Relaxed point defects in Zn5Al2S8 (I-4m2)

Each is one defect in a periodic cell, named by the atoms that it adds and removes. Nearby atoms may have rearranged, and its site needn't be the most stable one. Unless it was free, the lattice is the bulk crystal's, which may come from another functional.

One interstitial Fe atom (Al8FeS32Zn20, charge +4), relaxed in r2SCAN:
61
Lattice="-7.5631 7.5631 0 7.5631 7.5631 0 0 7.5631 -10.5246" pbc="T T T"
Zn 0.009 15.12 -10.459
Al 0.002 11.301 -10.435
Al 0.002 18.954 -10.434
S -1.934 11.323 -9.31
S 1.929 11.327 -9.308
S -5.623 15.117 -9.269
S 5.642 15.116 -9.27
S -1.933 18.919 -9.307
S 1.929 18.919 -9.309
S -1.932 15.113 -9.191
S 1.938 15.125 -9.181
Zn -1.926 9.49 -7.998
Zn 1.919 9.493 -7.991
Zn -5.647 13.182 -7.982
Zn 5.644 13.184 -7.986
Zn -1.803 13.135 -7.902
Zn 1.801 13.137 -7.907
Zn -1.804 17.095 -7.916
Zn 1.788 17.113 -7.906
S -3.776 9.424 -6.584
S 3.771 9.42 -6.579
S -3.794 13.262 -6.58
S 3.792 13.258 -6.584
S -0.01 5.762 -6.481
S -0.011 9.356 -6.495
S -0.001 13.225 -6.48
S -0.011 17.017 -6.482
Fe 0.035 7.563 -5.281
Zn -3.78 11.34 -5.265
Zn 3.785 11.341 -5.264
Al -3.726 15.124 -5.269
Al 3.75 15.123 -5.281
Al -0.004 11.396 -5.247
Al -0.006 18.846 -5.244
S -1.759 7.566 -4.066
S -1.889 15.13 -4.058
S 1.918 15.129 -4.057
S 1.795 7.561 -4.022
S -1.864 11.336 -3.945
S 1.863 11.336 -3.948
S -5.7 11.356 -3.948
S 5.698 11.351 -3.94
Zn -5.568 9.359 -2.624
Zn 5.578 9.352 -2.616
Zn -1.976 13.338 -2.625
Zn 1.984 13.335 -2.624
Zn 1.942 5.639 -2.525
Zn -1.929 5.654 -2.543
Zn -1.927 9.481 -2.54
Zn 1.929 9.49 -2.531
S 0.006 1.932 -1.343
S 0.002 5.632 -1.262
S 0.003 13.196 -1.345
S -3.764 5.634 -1.229
S 3.78 5.634 -1.217
S -3.759 9.493 -1.226
S 0 9.491 -1.25
S 3.766 9.494 -1.22
Al -3.737 7.562 -0.1
Al 3.741 7.563 -0.09
Zn 0.013 15.128 -0.062

One interstitial Fe atom (Al8FeS32Zn20, atomic moments summing to 3.3 μB), relaxed in r2SCAN:
61
Lattice="-7.5631 7.5631 0 7.5631 7.5631 0 0 7.5631 -10.5246" pbc="T T T"
Zn -0.002 15.118 -10.515
Al 0.005 11.316 -10.447
Al 0.007 18.938 -10.449
S 1.941 11.335 -9.353
S 1.941 18.893 -9.355
S -1.925 11.328 -9.327
S 5.595 15.12 -9.309
S -1.924 18.921 -9.332
S -5.653 15.118 -9.226
S -1.941 15.126 -9.221
S 1.926 15.112 -9.211
Zn -1.888 9.5 -7.921
Zn 1.862 9.547 -7.938
Zn -5.698 13.12 -7.945
Zn -1.801 13.133 -7.908
Zn 1.75 13.096 -7.906
Zn 5.682 13.179 -7.917
Zn -1.797 17.122 -7.912
Zn 1.753 17.127 -7.909
S 3.79 9.392 -6.581
S -3.85 9.505 -6.603
S 3.715 13.176 -6.611
S -3.777 13.289 -6.585
S 0.038 5.581 -6.524
S 0.032 9.539 -6.527
S -0.027 13.305 -6.469
S -0.026 16.937 -6.474
Fe -1.198 7.56 -6.113
Al -3.64 7.558 -5.318
Zn 3.749 11.307 -5.265
Zn -3.822 11.376 -5.263
Al -0.002 11.414 -5.303
Al -0.001 18.829 -5.305
Al 3.789 7.558 -5.181
S 1.842 7.569 -4.078
S -1.851 15.127 -4.055
S 1.98 15.133 -4.125
S -1.855 7.563 -3.862
S -5.727 11.338 -3.922
S -1.873 11.348 -3.948
S 5.695 11.344 -3.946
S 1.841 11.356 -3.928
Zn -5.552 9.329 -2.655
Zn 2.009 13.37 -2.662
Zn 1.967 5.772 -2.642
Zn 1.957 9.367 -2.64
Zn 5.561 9.352 -2.625
Zn -1.99 13.34 -2.622
Zn -1.975 5.696 -2.531
Zn -1.975 9.436 -2.535
S 0.004 1.927 -1.345
S 0.018 5.613 -1.294
S 0.012 9.506 -1.279
S 0.011 13.205 -1.347
S -3.815 5.622 -1.177
S 3.759 5.62 -1.229
S -3.809 9.506 -1.177
S 3.751 9.504 -1.231
Al -3.784 7.563 -0.09
Al 3.74 7.562 -0.14
Zn -0.017 15.129 -0.041

One interstitial Fe atom (Al8FeS32Zn20, charge +1, atomic moments summing to 2.7 μB), relaxed in r2SCAN:
61
Lattice="-7.5631 7.5631 0 7.5631 7.5631 0 0 7.5631 -10.5246" pbc="T T T"
Al -0.025 11.34 -10.452
Al -0.022 18.914 -10.454
S -1.965 11.36 -9.351
S 1.919 11.35 -9.359
S -1.964 18.888 -9.356
S 1.918 18.889 -9.354
S -5.653 15.127 -9.254
S -1.954 15.116 -9.239
S 1.92 15.129 -9.226
S 5.598 15.117 -9.247
Zn -1.884 9.543 -7.977
Zn 1.832 9.547 -7.966
Zn -5.728 13.14 -7.975
Zn 5.691 13.132 -7.968
Zn -1.817 13.142 -7.913
Zn 1.769 13.138 -7.93
Zn -1.818 17.1 -7.93
Zn 1.77 17.112 -7.911
S -0.016 5.647 -6.56
S -3.803 9.414 -6.593
S 3.759 9.417 -6.595
S -0.028 9.473 -6.568
S -3.809 13.271 -6.6
S 3.757 13.272 -6.609
S -0.02 13.276 -6.494
S -0.031 16.966 -6.497
Fe -0.024 7.564 -5.285
Zn -3.81 11.345 -5.281
Zn 3.751 11.349 -5.284
Al -0.027 11.382 -5.339
Al -0.029 18.861 -5.341
Al 3.802 7.561 -5.227
Al 3.713 15.12 -5.228
S -1.863 15.13 -4.076
S 1.813 15.125 -4.083
S -1.94 7.561 -4.005
S 1.888 7.558 -4.01
S -5.739 11.349 -3.971
S -1.881 11.337 -3.967
S 1.825 11.346 -3.968
S 5.681 11.339 -3.97
Zn -5.611 9.353 -2.655
Zn -2.011 5.702 -2.598
Zn 1.959 5.711 -2.594
Zn -2.006 9.414 -2.589
Zn 1.961 9.412 -2.604
Zn 5.562 9.352 -2.637
Zn -1.998 13.336 -2.65
Zn 1.957 13.34 -2.647
S -0.019 1.933 -1.326
S -0.028 5.631 -1.324
S -0.019 9.492 -1.316
S -0.022 13.191 -1.337
S -3.823 5.621 -1.214
S 3.777 5.624 -1.219
S -3.828 9.502 -1.222
S 3.768 9.504 -1.218
Al -3.796 7.563 -0.118
Al 3.749 7.563 -0.118
Zn -0.01 7.56 0
Zn 7.533 7.56 -0.03

One interstitial Fe atom (Al8FeS32Zn20, charge +3, atomic moments summing to 4.5 μB), relaxed in r2SCAN:
61
Lattice="-7.5631 7.5631 0 7.5631 7.5631 0 0 7.5631 -10.5246" pbc="T T T"
Al -0.025 11.317 -10.45
Zn -0.02 15.122 -10.498
Al -0.022 18.939 -10.452
S 1.918 11.343 -9.354
S -1.965 18.897 -9.351
S -1.965 11.35 -9.343
S -5.66 15.123 -9.277
S 5.605 15.121 -9.268
S 1.915 18.895 -9.346
S -1.957 15.119 -9.222
S 1.912 15.125 -9.216
Zn -1.953 9.522 -8.014
Zn 1.896 9.523 -8.014
Zn -5.68 13.16 -8.016
Zn 5.609 13.157 -8.015
Zn -1.817 13.144 -7.919
Zn 1.764 13.134 -7.935
Zn -1.816 17.103 -7.934
Zn 1.764 17.107 -7.919
S -0.034 5.658 -6.564
S -3.806 9.417 -6.589
S 3.756 9.418 -6.595
S -0.03 9.464 -6.573
S -3.816 13.268 -6.603
S 3.752 13.269 -6.602
S -0.022 13.266 -6.497
S -0.031 16.972 -6.499
Fe -0.018 7.563 -5.288
Zn -3.811 11.346 -5.283
Zn 3.752 11.346 -5.286
Al -0.024 11.42 -5.294
Al -3.722 15.122 -5.268
Al 3.677 15.121 -5.266
Al -0.023 18.822 -5.299
S -1.871 15.13 -4.073
S 1.822 15.128 -4.079
S -1.917 7.552 -4.008
S 1.877 7.563 -4
S -1.884 11.339 -3.971
S 1.833 11.344 -3.966
S 5.68 11.338 -3.979
S -5.732 11.352 -3.967
Zn -1.987 5.628 -2.555
Zn -5.613 9.353 -2.646
Zn 5.563 9.353 -2.635
Zn -1.98 9.475 -2.554
Zn -1.991 13.34 -2.643
Zn 1.966 13.344 -2.645
Zn 1.948 5.647 -2.544
Zn 1.943 9.484 -2.548
S -0.013 13.191 -1.355
S -0.021 1.935 -1.342
S -0.024 5.631 -1.304
S -0.021 9.492 -1.292
S -3.81 5.625 -1.22
S 3.778 5.626 -1.221
S -3.814 9.498 -1.234
S 3.768 9.503 -1.221
Al -3.776 7.564 -0.118
Al 3.729 7.563 -0.114
Zn -0.03 15.124 -0.068
